Relaxed surfaces of Cs2S21Sc18 (P-62m)

Miller indices refer to the conventional cell with roughly a = 6.4 Å, c = 23.7 Å. A slab's termination, or an adsorbate's site, needn't be the most stable one. Unless it was free, the lattice is the bulk crystal's, which may come from another functional.

A (0001) slab (2 Cs, 21 S and 18 Sc atoms), relaxed in r2SCAN+rVV10:
41
Lattice="6.3453 0 0 -3.1726 5.4952 0 0 0 40.0449" pbc="T T F"
Cs 3.173 1.832 8.414
S 1.039 1.832 10.852
S -2.106 3.679 10.852
S 1.067 5.479 10.852
Sc 2.116 0.002 12.219
Sc 5.285 1.832 12.219
Sc 2.116 3.661 12.219
S 0 0 13.805
S 3.173 1.832 13.803
S 0 3.663 13.805
Sc 4.23 0.001 15.284
Sc 1.058 1.832 15.284
Sc 4.23 3.663 15.284
S 2.115 0 16.896
S -1.058 1.832 16.896
S 2.115 3.663 16.896
Sc 4.23 0 18.464
Sc 1.057 1.832 18.464
Sc -2.115 3.664 18.464
S 0 0 20.022
S 3.173 1.832 20.022
S 0 3.663 20.023
Sc 4.23 0 21.581
Sc 1.058 1.832 21.581
Sc -2.115 3.663 21.581
S 2.115 0 23.149
S -1.058 1.832 23.149
S 2.115 3.663 23.149
Sc 1.057 1.833 24.761
Sc -2.114 3.663 24.761
Sc 1.057 5.494 24.761
S 0 0 26.24
S 3.173 1.832 26.24
S 0 3.663 26.242
Sc -1.056 1.834 27.826
Sc 2.113 3.663 27.826
Sc -1.056 5.493 27.826
S 4.239 0.016 29.193
S 1.067 1.816 29.193
S 4.212 3.664 29.193
Cs 0 3.663 31.631

A (11-20) slab (8 Cs, 84 S and 72 Sc atoms), relaxed in r2SCAN+rVV10 with the first 100 atoms held:
164
Lattice="10.9903 0 0 0 23.6649 0 0 0 31.1863" pbc="T T F"
S 0 2.666 12.432
S 3.674 2.666 12.414
S 7.317 2.666 12.414
Sc 0 7.094 12.419
Sc 3.662 7.094 12.421
Sc 7.328 7.094 12.421
Sc 0 10.276 12.42
Sc 3.663 10.276 12.42
Sc 7.327 10.276 12.42
Sc 0 13.389 12.42
Sc 3.663 13.389 12.42
Sc 7.327 13.389 12.42
Sc 0 16.571 12.419
Sc 3.662 16.571 12.421
Sc 7.328 16.571 12.421
S 0 20.999 12.432
S 3.674 20.999 12.414
S 7.317 20.999 12.414
Sc 1.835 4.042 13.476
Sc 5.495 4.042 13.481
Sc 9.156 4.042 13.476
S 1.832 8.708 13.477
S 5.495 8.708 13.478
S 9.158 8.708 13.477
S 1.832 14.957 13.477
S 5.495 14.957 13.478
S 9.158 14.957 13.477
Sc 1.835 19.623 13.476
Sc 5.495 19.623 13.481
Sc 9.156 19.623 13.476
Cs 3.663 0 14.535
Cs 7.327 0 14.535
S 0 5.618 14.535
S 3.663 5.617 14.535
S 7.327 5.617 14.535
S 0 11.832 14.535
S 3.663 11.832 14.535
S 7.327 11.832 14.535
S 0 18.047 14.535
S 3.663 18.048 14.535
S 7.327 18.048 14.535
S 1.822 2.666 15.587
S 5.495 2.666 15.605
S 9.169 2.666 15.587
Sc 1.833 7.094 15.593
Sc 5.495 7.094 15.591
Sc 9.157 7.094 15.593
Sc 1.832 10.276 15.593
Sc 5.495 10.276 15.593
Sc 9.159 10.276 15.593
Sc 1.832 13.389 15.593
Sc 5.495 13.389 15.593
Sc 9.159 13.389 15.593
Sc 1.833 16.571 15.593
Sc 5.495 16.571 15.591
Sc 9.157 16.571 15.593
S 1.822 20.999 15.587
S 5.495 20.999 15.605
S 9.169 20.999 15.587
Sc 3.661 4.042 16.649
Sc 7.33 4.042 16.649
Sc 3.661 19.623 16.649
Sc 7.33 19.623 16.649
Sc 0 4.042 16.654
S 0 8.708 16.651
S 3.663 8.708 16.65
S 7.327 8.708 16.65
S 0 14.957 16.651
S 3.663 14.957 16.65
S 7.327 14.957 16.65
Sc 0 19.623 16.654
Cs 1.832 0 17.708
Cs 9.159 0 17.708
S 1.832 5.617 17.708
S 5.495 5.618 17.708
S 9.159 5.617 17.708
S 1.832 11.832 17.708
S 5.495 11.832 17.708
S 9.159 11.832 17.708
S 1.832 18.048 17.708
S 5.495 18.047 17.708
S 9.159 18.048 17.708
S 0 2.666 18.777
S 3.674 2.666 18.76
S 7.317 2.666 18.76
Sc 0 7.094 18.764
Sc 3.662 7.094 18.766
Sc 7.328 7.094 18.766
Sc 0 10.276 18.766
Sc 3.663 10.276 18.765
Sc 7.327 10.276 18.765
Sc 0 13.389 18.766
Sc 3.663 13.389 18.765
Sc 7.327 13.389 18.765
Sc 0 16.571 18.764
Sc 3.662 16.571 18.766
Sc 7.328 16.571 18.766
S 0 20.999 18.777
S 3.674 20.999 18.76
S 7.317 20.999 18.76
Cs 3.431 0 7.744
Cs 7.559 0 7.744
S 1.834 2.832 9.09
S 5.495 2.773 9.053
S 9.156 2.832 9.09
S 1.834 20.833 9.09
S 9.156 20.833 9.09
S 5.495 20.891 9.053
Sc 0 3.912 10.31
Sc 3.684 3.889 10.288
Sc 7.306 3.889 10.288
Sc 0 19.753 10.31
Sc 3.684 19.776 10.288
Sc 7.306 19.776 10.288
Cs 1.889 0 11.202
Cs 9.102 0 11.202
S 5.495 5.668 11.243
S 5.495 17.997 11.243
S 1.835 5.674 11.251
S 9.155 5.674 11.251
S 1.835 17.991 11.251
S 9.155 17.991 11.251
S 1.832 11.832 11.442
S 5.495 11.832 11.442
S 9.159 11.832 11.442
Sc 1.848 4.171 19.67
Sc 5.495 4.157 19.665
Sc 9.142 4.171 19.67
S 1.832 8.713 19.729
S 5.495 8.712 19.729
S 9.159 8.713 19.729
S 1.832 14.952 19.729
S 5.495 14.953 19.729
S 9.159 14.952 19.729
Sc 1.848 19.493 19.67
Sc 5.495 19.508 19.665
Sc 9.142 19.493 19.67
S 0 11.832 20.886
S 3.663 11.832 20.886
S 7.327 11.832 20.886
S 0 5.511 20.974
S 3.667 5.513 20.978
S 7.324 5.513 20.978
S 0 18.154 20.974
S 3.667 18.152 20.978
S 7.324 18.152 20.978
Sc 1.831 7.163 21.725
Sc 5.495 7.164 21.727
Sc 9.159 7.163 21.725
Sc 1.831 16.502 21.725
Sc 5.495 16.501 21.727
Sc 9.159 16.502 21.725
Sc 1.832 10.17 21.82
Sc 5.495 10.17 21.821
Sc 9.159 10.17 21.82
Sc 1.832 13.495 21.82
Sc 5.495 13.494 21.821
Sc 9.159 13.495 21.82
S 0 8.662 22.827
S 3.663 8.662 22.827
S 7.327 8.662 22.827
S 0 15.003 22.827
S 3.663 15.003 22.827
S 7.327 15.003 22.827

A (11-21) slab (8 Cs, 84 S and 72 Sc atoms), relaxed in r2SCAN+rVV10 with the first 88 atoms held:
164
Lattice="10.9903 0 0 5.4952 23.8767 0 0 0 31.6458" pbc="T T F"
Sc 1.835 3.304 12.57
Sc 5.495 3.303 12.575
Sc 9.156 3.304 12.57
Sc 3.663 12.708 12.765
Sc 7.327 12.708 12.765
Sc 10.99 12.708 12.765
Cs 9.159 23.034 13.082
Cs 12.822 23.034 13.082
S 1.832 7.929 13.191
S 5.495 7.928 13.192
S 9.158 7.929 13.191
Sc 3.662 15.862 13.189
Sc 7.328 15.862 13.189
Sc 10.99 15.862 13.187
S 3.663 4.724 13.829
S 7.327 4.724 13.829
S 10.99 4.725 13.829
S 10.99 20.249 13.788
S 7.317 20.251 13.77
S 14.664 20.251 13.77
S 5.495 14.121 14.022
S 9.158 14.121 14.021
S 12.823 14.121 14.021
S 1.822 1.66 14.479
S 5.495 1.657 14.497
S 9.169 1.66 14.479
Sc 5.495 18.746 14.645
Sc 9.156 18.746 14.64
Sc 12.825 18.746 14.64
S 3.663 10.884 14.655
S 7.327 10.884 14.655
S 10.99 10.884 14.655
Sc 1.833 6.047 15.074
Sc 5.495 6.047 15.072
Sc 9.157 6.047 15.074
Sc 5.495 9.201 15.496
Sc 9.159 9.201 15.496
Sc 12.822 9.201 15.496
S 7.327 17.045 15.481
S 10.99 17.043 15.48
S 14.654 17.045 15.481
Sc 3.661 2.882 15.714
Sc 7.33 2.882 15.714
Sc 10.99 2.882 15.719
Sc 5.495 12.286 15.91
Sc 9.159 12.286 15.91
Sc 12.822 12.286 15.91
Cs 7.327 22.612 16.227
Cs 14.654 22.612 16.227
S 3.663 7.507 16.336
S 7.327 7.507 16.336
S 10.99 7.507 16.337
Sc 5.495 15.441 16.331
Sc 9.157 15.441 16.333
Sc 12.823 15.441 16.333
S 5.495 19.827 16.932
S 9.169 19.83 16.915
S 12.812 19.83 16.915
S 1.832 4.302 16.973
S 5.495 4.304 16.973
S 9.159 4.302 16.973
S 3.663 13.7 17.166
S 7.327 13.7 17.166
S 10.99 13.7 17.167
S 3.674 1.238 17.624
S 7.317 1.238 17.624
S 10.99 1.236 17.641
S 5.495 10.463 17.799
S 9.159 10.463 17.799
S 12.822 10.463 17.799
Sc 7.33 18.325 17.784
Sc 10.99 18.324 17.789
Sc 14.651 18.325 17.784
Sc 3.662 5.625 18.218
Sc 7.328 5.625 18.218
Sc 10.99 5.626 18.216
Sc 3.663 8.78 18.64
Sc 7.327 8.78 18.64
Sc 10.99 8.78 18.641
S 5.495 16.622 18.625
S 9.159 16.623 18.625
S 12.822 16.623 18.625
Sc 1.835 2.461 18.859
Sc 5.495 2.46 18.864
Sc 9.156 2.461 18.859
Sc 3.663 11.865 19.054
Sc 7.327 11.865 19.054
Sc 10.99 11.865 19.054
S 1.833 2.915 8.022
S 9.157 2.915 8.022
S 5.495 2.837 8.05
Cs 7.748 23.518 9.1
Cs 14.233 23.518 9.1
Sc 10.99 3.647 9.39
Sc 3.682 3.657 9.363
Sc 7.309 3.657 9.363
S 5.495 20.512 10.373
S 9.163 20.532 10.479
S 12.817 20.532 10.479
S 5.495 5.275 10.645
S 1.832 5.273 10.655
S 9.158 5.273 10.655
S 3.666 2.096 11.303
S 7.324 2.096 11.303
S 10.99 2.07 11.3
Sc 7.307 19.331 11.484
Sc 10.99 19.302 11.511
Sc 14.674 19.331 11.484
S 5.495 11.316 11.583
S 9.159 11.316 11.583
S 12.822 11.316 11.583
Sc 3.664 6.433 12.014
Sc 7.327 6.433 12.014
Sc 10.99 6.434 12.012
S 5.495 17.42 12.228
S 9.155 17.415 12.223
S 12.826 17.415 12.223
Sc 3.664 9.703 12.404
Sc 7.327 9.703 12.404
Sc 10.99 9.703 12.404
S 1.832 7.093 19.387
S 5.495 7.093 19.387
S 9.158 7.093 19.387
Sc 3.659 15.047 19.513
Sc 7.331 15.047 19.513
Sc 10.99 15.051 19.513
Cs 8.971 22.013 19.616
Cs 13.009 22.013 19.616
S 3.664 3.704 20.24
S 7.327 3.704 20.24
S 10.99 3.709 20.233
S 5.495 13.28 20.223
S 9.16 13.279 20.223
S 12.821 13.279 20.223
S 7.307 19.322 20.219
S 14.674 19.322 20.219
S 10.99 19.377 20.238
Sc 5.495 17.699 20.821
Sc 9.153 17.711 20.816
Sc 12.828 17.711 20.816
S 3.663 10.023 20.941
S 7.327 10.023 20.941
S 10.99 10.023 20.942
Sc 1.836 5.275 21.148
Sc 5.495 5.274 21.147
Sc 9.155 5.275 21.148
Sc 5.495 8.254 21.651
Sc 9.159 8.252 21.65
Sc 12.821 8.252 21.65
S 7.33 16.231 21.937
S 10.99 16.241 21.933
S 14.65 16.231 21.937
Sc 5.495 11.532 22.094
Sc 9.158 11.532 22.093
Sc 12.822 11.532 22.093
S 3.664 6.62 22.443
S 7.326 6.62 22.443
S 10.99 6.618 22.444
Sc 5.495 14.506 22.432
Sc 9.164 14.508 22.43
Sc 12.817 14.508 22.43
S 3.663 12.871 23.314
S 7.328 12.871 23.314
S 10.99 12.869 23.316

A (11-21) slab (8 Cs, 84 S and 72 Sc atoms), relaxed in r2SCAN+rVV10 with the first 88 atoms held:
164
Lattice="10.9903 0 0 5.4952 23.8767 0 0 0 31.6458" pbc="T T F"
Sc 1.835 3.304 12.57
Sc 5.495 3.303 12.575
Sc 9.156 3.304 12.57
Sc 3.663 12.708 12.765
Sc 7.327 12.708 12.765
Sc 10.99 12.708 12.765
Cs 9.159 23.034 13.082
Cs 12.822 23.034 13.082
S 1.832 7.929 13.191
S 5.495 7.928 13.192
S 9.158 7.929 13.191
Sc 3.662 15.862 13.189
Sc 7.328 15.862 13.189
Sc 10.99 15.862 13.187
S 3.663 4.724 13.829
S 7.327 4.724 13.829
S 10.99 4.725 13.829
S 10.99 20.249 13.788
S 7.317 20.251 13.77
S 14.664 20.251 13.77
S 5.495 14.121 14.022
S 9.158 14.121 14.021
S 12.823 14.121 14.021
S 1.822 1.66 14.479
S 5.495 1.657 14.497
S 9.169 1.66 14.479
Sc 5.495 18.746 14.645
Sc 9.156 18.746 14.64
Sc 12.825 18.746 14.64
S 3.663 10.884 14.655
S 7.327 10.884 14.655
S 10.99 10.884 14.655
Sc 1.833 6.047 15.074
Sc 5.495 6.047 15.072
Sc 9.157 6.047 15.074
Sc 5.495 9.201 15.496
Sc 9.159 9.201 15.496
Sc 12.822 9.201 15.496
S 7.327 17.045 15.481
S 10.99 17.043 15.48
S 14.654 17.045 15.481
Sc 3.661 2.882 15.714
Sc 7.33 2.882 15.714
Sc 10.99 2.882 15.719
Sc 5.495 12.286 15.91
Sc 9.159 12.286 15.91
Sc 12.822 12.286 15.91
Cs 7.327 22.612 16.227
Cs 14.654 22.612 16.227
S 3.663 7.507 16.336
S 7.327 7.507 16.336
S 10.99 7.507 16.337
Sc 5.495 15.441 16.331
Sc 9.157 15.441 16.333
Sc 12.823 15.441 16.333
S 5.495 19.827 16.932
S 9.169 19.83 16.915
S 12.812 19.83 16.915
S 1.832 4.302 16.973
S 5.495 4.304 16.973
S 9.159 4.302 16.973
S 3.663 13.7 17.166
S 7.327 13.7 17.166
S 10.99 13.7 17.167
S 3.674 1.238 17.624
S 7.317 1.238 17.624
S 10.99 1.236 17.641
S 5.495 10.463 17.799
S 9.159 10.463 17.799
S 12.822 10.463 17.799
Sc 7.33 18.325 17.784
Sc 10.99 18.324 17.789
Sc 14.651 18.325 17.784
Sc 3.662 5.625 18.218
Sc 7.328 5.625 18.218
Sc 10.99 5.626 18.216
Sc 3.663 8.78 18.64
Sc 7.327 8.78 18.64
Sc 10.99 8.78 18.641
S 5.495 16.622 18.625
S 9.159 16.623 18.625
S 12.822 16.623 18.625
Sc 1.835 2.461 18.859
Sc 5.495 2.46 18.864
Sc 9.156 2.461 18.859
Sc 3.663 11.865 19.054
Sc 7.327 11.865 19.054
Sc 10.99 11.865 19.054
S 1.942 2.958 8.026
S 9.048 2.958 8.026
Cs 7.573 23.47 9.291
Cs 14.407 23.47 9.291
Sc 10.99 3.666 9.374
Sc 3.482 3.847 9.626
Sc 7.509 3.847 9.626
S 5.495 20.527 10.383
S 5.495 5.223 10.518
S 9.16 20.537 10.478
S 12.82 20.537 10.478
S 1.787 5.291 10.672
S 9.203 5.291 10.672
S 10.99 2.069 11.248
S 3.675 2.065 11.265
S 7.316 2.065 11.265
Sc 7.31 19.323 11.494
Sc 10.99 19.301 11.516
Sc 14.67 19.323 11.494
S 5.495 11.313 11.584
S 9.157 11.315 11.581
S 12.823 11.315 11.581
Sc 3.717 6.413 11.978
Sc 7.273 6.413 11.978
Sc 10.99 6.449 12.052
S 5.495 17.424 12.224
S 9.155 17.419 12.22
S 12.825 17.419 12.22
Sc 3.664 9.703 12.401
Sc 7.327 9.703 12.401
Sc 10.99 9.709 12.405
S 1.819 7.098 19.394
S 5.495 7.095 19.401
S 9.172 7.098 19.394
Sc 3.661 15.046 19.506
Sc 7.33 15.046 19.506
Sc 10.99 15.048 19.506
Cs 9.019 22.256 19.801
Cs 12.962 22.256 19.801
S 10.99 3.716 20.233
S 3.629 3.878 20.16
S 7.361 3.878 20.16
S 5.495 13.285 20.221
S 9.16 13.285 20.223
S 12.821 13.285 20.223
S 7.317 19.332 20.198
S 14.664 19.332 20.198
S 10.99 19.366 20.212
S 5.495 0.941 20.692
Sc 5.495 17.734 20.808
Sc 9.154 17.737 20.806
Sc 12.827 17.737 20.806
S 3.666 10.03 20.943
S 7.324 10.03 20.943
S 10.99 10.028 20.941
Sc 1.788 5.308 21.185
Sc 5.495 5.293 21.199
Sc 9.202 5.308 21.185
Sc 5.495 8.253 21.669
Sc 9.151 8.267 21.661
Sc 12.829 8.267 21.661
S 7.328 16.238 21.926
S 10.99 16.243 21.923
S 14.652 16.238 21.926
Sc 5.495 11.541 22.09
Sc 9.159 11.541 22.093
Sc 12.821 11.541 22.093
Sc 5.495 14.511 22.432
Sc 9.161 14.512 22.432
Sc 12.819 14.512 22.432
S 3.657 6.642 22.477
S 7.333 6.642 22.477
S 10.99 6.661 22.475
S 3.664 12.878 23.313
S 7.327 12.878 23.313
S 10.99 12.878 23.313

A (11-22) slab (8 Cs, 84 S and 72 Sc atoms), relaxed in r2SCAN+rVV10 with the first 114 atoms held:
164
Lattice="10.9903 0 0 0 24.5008 0 0 0 32.8483" pbc="T T F"
Sc 0 5.756 12.405
Sc 3.662 5.756 12.407
Sc 7.328 5.756 12.407
Sc 1.835 2.535 12.636
Sc 5.495 2.534 12.641
Sc 9.156 2.535 12.636
S 1.832 10.607 12.613
S 5.495 10.607 12.613
S 9.159 10.607 12.613
Cs 3.663 22.858 12.613
Cs 7.327 22.858 12.613
S 1.822 20.01 12.938
S 9.169 20.01 12.938
S 5.495 20.005 12.955
Sc 0 8.83 13.231
Sc 3.663 8.83 13.231
Sc 7.327 8.83 13.231
Sc 0 18.405 13.612
Sc 3.661 18.406 13.607
Sc 7.33 18.406 13.607
S 1.832 7.042 13.846
S 5.495 7.042 13.847
S 9.158 7.042 13.846
Sc 0 11.836 14.037
Sc 3.663 11.836 14.037
Sc 7.327 11.836 14.037
S 0 3.783 14.068
S 3.663 3.782 14.067
S 7.327 3.782 14.067
S 1.832 16.611 14.222
S 5.495 16.609 14.222
S 9.159 16.611 14.222
S 1.822 0.66 14.319
S 5.495 0.655 14.336
S 9.169 0.66 14.319
Sc 0 14.911 14.86
Sc 3.662 14.91 14.862
Sc 7.328 14.91 14.862
Sc 1.833 4.934 15.472
Sc 5.495 4.935 15.47
Sc 9.157 4.934 15.472
S 1.832 13.077 15.464
S 5.495 13.077 15.465
S 9.158 13.077 15.464
Sc 0 1.712 15.706
Sc 3.661 1.714 15.701
Sc 7.33 1.714 15.701
S 0 9.785 15.677
S 3.663 9.785 15.677
S 7.327 9.785 15.677
Cs 1.832 22.036 15.677
Cs 9.159 22.036 15.677
S 0 19.184 16.019
S 3.674 19.188 16.002
S 7.317 19.188 16.002
Sc 1.832 8.008 16.295
Sc 5.495 8.008 16.295
Sc 9.159 8.008 16.295
Sc 1.835 17.584 16.671
Sc 5.495 17.583 16.676
Sc 9.156 17.584 16.671
S 0 6.22 16.911
S 3.663 6.22 16.91
S 7.327 6.22 16.91
S 1.832 2.96 17.132
S 5.495 2.962 17.132
S 9.159 2.96 17.132
Sc 1.832 11.015 17.101
Sc 5.495 11.015 17.101
Sc 9.159 11.015 17.101
S 0 15.788 17.286
S 3.663 15.789 17.287
S 7.327 15.789 17.287
S 0 24.334 17.4
S 3.674 24.339 17.383
S 7.317 24.339 17.383
Sc 1.833 14.089 17.926
Sc 5.495 14.089 17.924
Sc 9.157 14.089 17.926
Sc 0 4.113 18.534
Sc 3.662 4.113 18.536
Sc 7.328 4.113 18.536
S 0 12.255 18.53
S 3.663 12.255 18.529
S 7.327 12.255 18.529
S 1.832 8.964 18.741
S 5.495 8.964 18.741
S 9.159 8.964 18.741
Cs 3.663 21.214 18.741
Cs 7.327 21.214 18.741
Sc 1.835 0.892 18.765
Sc 5.495 0.891 18.77
Sc 9.156 0.892 18.765
S 1.822 18.367 19.067
S 5.495 18.362 19.084
S 9.169 18.367 19.067
Sc 0 7.187 19.36
Sc 3.663 7.187 19.36
Sc 7.327 7.187 19.36
Sc 0 16.761 19.741
Sc 3.661 16.763 19.736
Sc 7.33 16.763 19.736
S 1.832 5.399 19.975
S 5.495 5.398 19.976
S 9.158 5.399 19.975
S 0 2.14 20.196
S 3.663 2.139 20.196
S 7.327 2.139 20.196
Sc 0 10.193 20.166
Sc 3.663 10.193 20.166
Sc 7.327 10.193 20.166
S 1.832 14.967 20.351
S 5.495 14.966 20.351
S 9.159 14.967 20.351
S 1.859 3.067 7.994
S 9.131 3.067 7.994
Cs 2.9 0.037 8.146
Cs 8.091 0.037 8.146
S 5.495 2.462 8.166
Sc 0 3.404 9.53
Sc 3.7 3.406 9.552
Sc 7.29 3.406 9.552
S 5.495 4.776 10.904
S 1.833 4.744 10.975
S 9.157 4.744 10.975
S 0 1.536 11.143
S 3.654 1.519 11.178
S 7.336 1.519 11.178
Sc 0 13.279 21.011
Sc 3.664 13.28 21.01
Sc 7.326 13.28 21.01
Sc 1.837 3.408 21.472
Sc 5.495 3.406 21.47
Sc 9.153 3.408 21.472
S 5.495 11.45 21.509
S 1.832 11.45 21.509
S 9.158 11.45 21.509
S 0 8.129 21.813
S 3.663 8.129 21.812
S 7.327 8.129 21.812
S 0 17.452 22.227
S 3.665 17.461 22.221
S 7.325 17.461 22.221
Sc 1.831 6.285 22.345
Sc 5.495 6.286 22.346
Sc 9.159 6.285 22.345
Sc 1.833 15.842 22.648
Sc 5.495 15.841 22.647
Sc 9.157 15.842 22.648
S 0 4.565 22.933
S 3.664 4.566 22.933
S 7.326 4.566 22.933
Sc 1.832 9.483 23.147
Sc 5.495 9.482 23.148
Sc 9.158 9.483 23.147
S 0 14.166 23.563
S 3.664 14.169 23.563
S 7.327 14.169 23.563
Sc 1.833 12.385 23.857
Sc 5.495 12.386 23.857
Sc 9.158 12.385 23.857
S 0 10.66 24.525
S 3.664 10.66 24.525
S 7.327 10.66 24.525

A (21-30) slab (10 Cs, 105 S and 90 Sc atoms), relaxed in r2SCAN+rVV10 with the first 96 atoms held:
205
Lattice="16.788 0 0 0 23.6649 0 0 0 28.8453" pbc="T T F"
Cs 14.39 0 12.348
S 8.805 2.666 12.344
Sc 3.195 4.042 12.346
S 14.39 5.617 12.348
Sc 8.792 7.094 12.348
S 3.197 8.708 12.347
Sc 8.794 10.276 12.348
S 14.39 11.832 12.348
Sc 8.794 13.389 12.348
S 3.197 14.957 12.347
Sc 8.792 16.571 12.348
S 14.39 18.048 12.348
Sc 3.195 19.623 12.346
S 8.805 20.999 12.344
Cs 1.199 0 13.04
S 12.382 2.666 13.032
Sc 6.798 4.042 13.039
S 1.199 5.617 13.04
Sc 12.392 7.094 13.041
S 6.796 8.708 13.04
Sc 12.391 10.276 13.04
S 1.199 11.832 13.04
Sc 12.391 13.389 13.04
S 6.796 14.957 13.04
Sc 12.392 16.571 13.041
S 1.199 18.048 13.04
Sc 6.798 19.623 13.039
S 12.382 20.999 13.032
S 15.986 2.666 13.744
Sc 10.392 4.042 13.736
S 4.797 5.618 13.732
Sc 15.989 7.094 13.731
S 10.392 8.708 13.733
Sc 15.989 10.276 13.733
S 4.797 11.832 13.732
Sc 15.989 13.389 13.733
S 10.392 14.957 13.733
Sc 15.989 16.571 13.731
S 4.797 18.047 13.732
Sc 10.392 19.623 13.736
S 15.986 20.999 13.744
Cs 8.394 0 14.425
S 2.809 2.666 14.421
Sc 13.987 4.042 14.423
S 8.394 5.617 14.425
Sc 2.797 7.094 14.425
S 13.989 8.708 14.424
Sc 2.798 10.276 14.425
S 8.394 11.832 14.425
Sc 2.798 13.389 14.425
S 13.989 14.957 14.424
Sc 2.797 16.571 14.425
S 8.394 18.048 14.425
Sc 13.987 19.623 14.423
S 2.809 20.999 14.421
Cs 11.991 0 15.117
S 6.387 2.666 15.109
Sc 0.803 4.042 15.116
S 11.991 5.617 15.117
Sc 6.396 7.094 15.118
S 0.8 8.708 15.117
Sc 6.395 10.276 15.117
S 11.991 11.832 15.117
Sc 6.395 13.389 15.117
S 0.8 14.957 15.117
Sc 6.396 16.571 15.118
S 11.991 18.048 15.117
Sc 0.803 19.623 15.116
S 6.387 20.999 15.109
S 9.991 2.666 15.821
Sc 4.396 4.042 15.813
S 15.589 5.618 15.809
Sc 9.993 7.094 15.808
S 4.397 8.708 15.81
Sc 9.993 10.276 15.81
S 15.589 11.832 15.809
Sc 9.993 13.389 15.81
S 4.397 14.957 15.81
Sc 9.993 16.571 15.808
S 15.589 18.047 15.809
Sc 4.396 19.623 15.813
S 9.991 20.999 15.821
Cs 2.398 0 16.502
S 13.601 2.666 16.498
Sc 7.992 4.042 16.5
S 2.398 5.617 16.502
Sc 13.589 7.094 16.502
S 7.994 8.708 16.501
Sc 13.59 10.276 16.502
S 2.398 11.832 16.502
Sc 13.59 13.389 16.502
S 7.994 14.957 16.501
Sc 13.589 16.571 16.502
S 2.398 18.048 16.502
Sc 7.992 19.623 16.5
S 13.601 20.999 16.498
Cs 9.339 0 7.648
S 3.873 3.251 7.879
S 3.873 20.414 7.879
Cs 13.389 0 8.564
S 7.561 2.829 8.717
S 7.561 20.836 8.717
Sc 2.1 4.276 9.117
Sc 2.1 19.389 9.117
Cs 3.461 0 9.231
S 11.164 2.766 9.355
S 11.164 20.899 9.355
Sc 5.567 3.969 9.546
S 0.057 5.763 9.486
S 0.057 17.902 9.486
Sc 5.567 19.696 9.546
S 16.747 11.832 9.636
S 14.743 2.763 10.138
S 14.743 20.902 10.138
Sc 9.17 3.881 10.248
Sc 9.17 19.784 10.248
S 3.663 5.763 10.279
S 3.599 11.832 10.334
S 3.663 17.902 10.279
Sc 15.006 7.154 10.511
Sc 14.948 10.231 10.519
Sc 14.948 13.434 10.519
Sc 15.006 16.511 10.511
Cs 7.177 0 10.828
S 1.59 2.667 10.856
Sc 12.704 3.834 10.933
S 7.21 5.682 10.851
S 7.21 17.983 10.851
Sc 12.704 19.831 10.933
S 1.59 20.998 10.856
S 12.988 8.692 10.969
Sc 1.604 10.349 11.006
S 7.186 11.832 11.036
Sc 1.604 13.316 11.006
S 12.988 14.973 10.969
Sc 1.594 7.067 11.075
Sc 1.594 16.598 11.075
S 5.169 2.651 11.588
Sc 16.318 3.998 11.575
S 10.785 5.623 11.553
S 10.785 18.042 11.553
Sc 16.318 19.667 11.575
S 5.169 21.014 11.588
Sc 5.189 10.342 11.704
S 10.757 11.832 11.738
Sc 5.189 13.323 11.704
Sc 5.219 7.072 11.774
S 16.497 8.715 11.775
S 16.497 14.95 11.775
Sc 5.219 16.593 11.774
Sc 11.626 4.174 17.042
Sc 11.626 19.491 17.042
S 11.609 8.712 17.125
S 11.609 14.953 17.125
S 0.274 2.619 17.222
S 6.006 11.832 17.223
S 0.274 21.046 17.222
S 6.012 5.575 17.278
Sc 0.44 7.084 17.265
Sc 0.434 10.275 17.3
Sc 0.434 13.39 17.3
Sc 0.44 16.581 17.265
S 6.012 18.09 17.278
Sc 15.159 4.185 17.736
Sc 15.159 19.48 17.736
Cs 5.926 0 17.752
Sc 4.05 7.176 17.76
S 15.2 8.696 17.795
Sc 4.025 10.194 17.834
Sc 4.025 13.471 17.834
S 15.2 14.969 17.795
Sc 4.05 16.489 17.76
S 9.592 11.832 17.894
S 9.562 5.494 18.004
S 9.562 18.171 18.004
S 3.919 2.825 18.093
S 3.919 20.84 18.093
Sc 1.848 4.047 18.334
Sc 1.848 19.618 18.334
Sc 7.655 7.157 18.436
Sc 7.655 16.508 18.436
S 2.078 8.692 18.496
Sc 7.621 10.189 18.537
S 13.093 11.832 18.494
Sc 7.621 13.476 18.537
S 2.078 14.973 18.496
S 13.112 5.48 18.643
S 13.112 18.185 18.643
Sc 11.239 7.154 19.082
Sc 11.239 16.51 19.082
S 5.642 8.676 19.169
Sc 11.201 10.173 19.201
Sc 11.201 13.492 19.201
S 5.642 14.989 19.169
S 16.605 11.832 19.321
S 16.757 5.55 19.372
S 16.757 18.115 19.372
Sc 14.706 7.034 19.626
Sc 14.706 16.631 19.626
Sc 14.63 10.252 19.669
Sc 14.63 13.413 19.669
S 9.231 8.656 19.843
S 9.231 15.009 19.843
S 12.867 8.624 20.512
S 12.867 15.041 20.512
